Relaxed structures: I4/mmm Ca4Sb2O(001) on P63mc ZnO(10-10)

3 cells of Ca4Sb2O(001) on 4 of ZnO(10-10), with [1-10] along [1-210]; the film is strained by +4.8% and −2.3% in the plane and −0.4% along its normal. The learned potential PET-MAD placed the film on the substrate, for up to three pairs of terminations. DFT then relaxed up to 6 Å on each side of the interface, with the rest of the substrate held and the rest of the film rigid, and the same atoms of each slab alone.

The interface (36 Ca, 73 O, 18 Sb and 64 Zn atoms), relaxed in r2SCAN+rVV10:
191
Lattice="-6.4641 0 0 -3.232 -10.4037 0 0 0 57.6" pbc="T T F"
O -8.083 -7.187 6.741
O -4.851 -7.187 6.741
O -4.851 -1.985 6.741
O -1.619 -1.985 6.741
Zn -8.087 -5.376 7.064
Zn -4.855 -5.376 7.064
Zn -4.855 -0.174 7.064
Zn -1.623 -0.174 7.064
Zn -6.467 -7.796 7.543
Zn -3.235 -7.796 7.543
Zn -6.467 -2.594 7.543
Zn -3.235 -2.594 7.543
O -6.471 -9.76 7.669
O -3.239 -9.76 7.669
O -6.471 -4.558 7.669
O -3.239 -4.558 7.669
O -6.465 -7.169 9.499
O -3.233 -7.169 9.499
O -6.465 -1.967 9.499
O -3.233 -1.967 9.499
Zn -6.465 -5.21 9.572
Zn -3.233 -5.21 9.572
Zn -6.465 -0.008 9.572
Zn -3.233 -0.008 9.572
O -8.081 -9.759 10.448
O -4.849 -9.759 10.448
Zn -8.081 -7.779 10.416
Zn -4.849 -7.779 10.416
O -4.849 -4.558 10.448
O -1.617 -4.558 10.448
Zn -4.849 -2.577 10.416
Zn -1.617 -2.577 10.416
Zn -8.08 -10.402 12.302
Zn -4.848 -10.402 12.302
O -8.08 -7.175 12.302
O -4.848 -7.175 12.302
Zn -4.848 -5.2 12.302
Zn -1.616 -5.2 12.302
O -4.848 -1.974 12.302
O -1.616 -1.974 12.302
O -6.464 -9.776 13.235
O -3.232 -9.776 13.235
Zn -6.464 -7.801 13.235
Zn -3.232 -7.801 13.235
O -6.464 -4.574 13.235
O -3.232 -4.574 13.235
Zn -6.464 -2.599 13.235
Zn -3.232 -2.599 13.235
Zn -6.464 -10.402 15.101
Zn -3.232 -10.402 15.101
O -6.464 -7.175 15.101
O -3.232 -7.175 15.101
Zn -6.464 -5.2 15.101
Zn -3.232 -5.2 15.101
O -6.464 -1.974 15.101
O -3.232 -1.974 15.101
O -8.08 -9.776 16.034
O -4.848 -9.776 16.034
Zn -8.08 -7.801 16.034
Zn -4.848 -7.801 16.034
O -4.848 -4.574 16.034
O -1.616 -4.574 16.034
Zn -4.848 -2.599 16.034
Zn -1.616 -2.599 16.034
Zn -8.08 -10.402 17.9
Zn -4.848 -10.402 17.9
O -8.08 -7.175 17.9
O -4.848 -7.175 17.9
Zn -4.848 -5.2 17.9
Zn -1.616 -5.2 17.9
O -4.848 -1.974 17.9
O -1.616 -1.974 17.9
O -6.464 -9.776 18.833
O -3.232 -9.776 18.833
Zn -6.464 -7.801 18.833
Zn -3.232 -7.801 18.833
O -6.464 -4.574 18.833
O -3.232 -4.574 18.833
Zn -6.464 -2.599 18.833
Zn -3.232 -2.599 18.833
Zn -6.464 -10.402 20.699
Zn -3.232 -10.402 20.699
O -6.464 -7.175 20.699
O -3.232 -7.175 20.699
Zn -6.464 -5.2 20.699
Zn -3.232 -5.2 20.699
O -6.464 -1.974 20.699
O -3.232 -1.974 20.699
O -8.08 -9.776 21.632
O -4.848 -9.776 21.632
Zn -8.08 -7.801 21.632
Zn -4.848 -7.801 21.632
O -4.848 -4.574 21.632
O -1.616 -4.574 21.632
Zn -4.848 -2.599 21.632
Zn -1.616 -2.599 21.632
Zn -8.08 -10.373 23.491
O -8.08 -7.184 23.532
O -4.848 -7.192 23.48
Zn -4.848 -5.225 23.462
Zn -1.616 -5.188 23.524
O -1.616 -1.989 23.528
O -4.847 -1.939 23.472
Zn -1.616 -0.009 23.516
O -6.473 -9.795 24.449
O -3.223 -9.795 24.45
Zn -6.435 -7.827 24.413
Zn -3.261 -7.827 24.413
O -6.426 -4.572 24.389
O -3.27 -4.572 24.39
Zn -6.412 -2.607 24.395
Zn -3.284 -2.607 24.396
Zn -9.583 -10.363 26.344
Zn -6.577 -10.363 26.343
O -6.306 -7.237 26.306
O -3.391 -7.236 26.306
Zn -6.341 -5.246 26.276
Zn -3.354 -5.246 26.278
O -6.402 -1.969 26.314
O -3.292 -1.969 26.316
Zn -1.614 -2.874 26.565
O -1.615 -4.691 26.818
Zn -8.081 -7.559 26.895
O -4.848 -10.078 27.179
O -8.08 -9.49 27.31
O -4.848 -4.568 27.3
Zn -4.849 -8.089 27.402
Zn -4.848 -2.598 27.415
Ca -1.621 -1 28.96
Ca -4.852 -5.17 29.444
Ca -8.084 -8.835 29.579
Sb -8.085 -5.358 29.892
Sb -4.853 -1.702 29.893
Sb -4.851 -8.46 30.025
Ca -6.496 -3.445 32.12
Ca -3.208 -3.445 32.12
O -8.084 -8.706 32.21
Ca -6.484 -6.876 32.203
Ca -3.221 -6.876 32.203
Ca -3.224 0 32.229
Ca -0.016 0 32.229
O -4.852 -5.143 32.266
O -1.62 -1.69 32.387
Sb -4.852 -8.643 34.382
Sb -1.62 -5.175 34.382
Sb -4.852 -1.707 34.382
Ca -8.085 -8.642 34.804
Ca -4.852 -5.174 34.804
Ca -1.621 -1.706 34.804
Ca -4.853 -8.64 37.56
Ca -1.621 -5.173 37.56
Ca -4.853 -1.705 37.56
Sb -8.085 -8.642 37.982
Sb -4.853 -5.174 37.982
Sb -1.621 -1.706 37.982
Ca -6.468 -10.376 40.229
Ca -3.238 -10.376 40.23
O -4.853 -8.64 40.229
Ca -6.47 -6.909 40.23
Ca -3.236 -6.908 40.229
O -1.621 -5.172 40.229
Ca -6.468 -3.44 40.229
Ca -3.238 -3.441 40.23
O -4.853 -1.704 40.229
Sb -8.084 -8.643 42.477
Sb -4.852 -5.175 42.477
Sb -1.62 -1.707 42.477
Ca -4.853 -8.642 42.899
Ca -1.621 -5.174 42.899
Ca -4.852 -1.706 42.899
Ca -8.085 -8.64 45.655
Ca -4.853 -5.173 45.655
Ca -1.621 -1.705 45.655
Sb -4.853 -8.642 46.077
Sb -1.621 -5.174 46.077
Sb -4.853 -1.706 46.077
Ca -6.469 -10.378 48.326
Ca -3.235 -10.377 48.326
Ca -6.467 -6.909 48.326
Ca -3.237 -6.91 48.326
Ca -6.469 -3.442 48.326
Ca -3.235 -3.441 48.326
O -8.086 -8.642 48.386
O -4.854 -5.174 48.386
O -1.622 -1.706 48.386
Sb -4.853 -8.643 50.596
Sb -1.621 -5.175 50.596
Sb -4.853 -1.707 50.596
Ca -8.084 -8.641 50.83
Ca -4.851 -5.173 50.83
Ca -1.619 -1.706 50.83

The strained slab of I4/mmm Ca4Sb2O(001) alone (36 Ca, 9 O and 18 Sb atoms), relaxed in r2SCAN+rVV10:
63
Lattice="-6.4641 0 0 -3.232 -10.4037 0 0 0 34.56" pbc="T T F"
Ca -8.085 -8.635 6.676
Ca -4.854 -5.175 6.675
Ca -1.622 -1.697 6.677
Sb -4.855 -8.639 6.912
Sb -1.622 -5.173 6.909
Sb -4.857 -1.702 6.909
O -8.086 -8.636 9.123
O -4.854 -5.167 9.114
O -1.624 -1.702 9.12
Ca -6.471 -10.373 9.184
Ca -3.237 -10.371 9.183
Ca -6.467 -6.905 9.183
Ca -3.235 -6.903 9.182
Ca -6.475 -3.438 9.179
Ca -3.242 -3.433 9.179
Sb -4.854 -8.637 11.437
Sb -1.622 -5.169 11.437
Sb -4.854 -1.701 11.437
Ca -8.086 -8.636 11.859
Ca -4.854 -5.168 11.859
Ca -1.622 -1.7 11.859
Ca -4.854 -8.635 14.615
Ca -1.622 -5.167 14.615
Ca -4.854 -1.699 14.615
Sb -8.087 -8.636 15.037
Sb -4.855 -5.168 15.037
Sb -1.623 -1.7 15.037
Ca -6.469 -10.37 17.285
Ca -3.239 -10.37 17.285
O -4.855 -8.634 17.284
Ca -6.471 -6.903 17.285
Ca -3.237 -6.902 17.285
O -1.623 -5.166 17.284
Ca -6.469 -3.434 17.285
Ca -3.239 -3.435 17.285
O -4.855 -1.698 17.284
Sb -8.086 -8.637 19.533
Sb -4.854 -5.169 19.533
Sb -1.622 -1.701 19.533
Ca -4.854 -8.636 19.954
Ca -1.622 -5.168 19.954
Ca -4.854 -1.7 19.954
Ca -8.086 -8.635 22.71
Ca -4.854 -5.167 22.71
Ca -1.622 -1.699 22.71
Sb -4.855 -8.636 23.132
Sb -1.623 -5.168 23.132
Sb -4.855 -1.7 23.132
Ca -6.47 -10.372 25.381
Ca -3.237 -10.371 25.381
O -8.087 -8.636 25.441
Ca -6.469 -6.903 25.381
Ca -3.238 -6.904 25.381
O -4.855 -5.168 25.441
Ca -6.47 -3.436 25.381
Ca -3.237 -3.435 25.381
O -1.623 -1.701 25.441
Sb -4.855 -8.637 27.651
Sb -1.623 -5.169 27.651
Sb -4.855 -1.701 27.651
Ca -8.085 -8.635 27.885
Ca -4.853 -5.168 27.885
Ca -1.621 -1.7 27.885
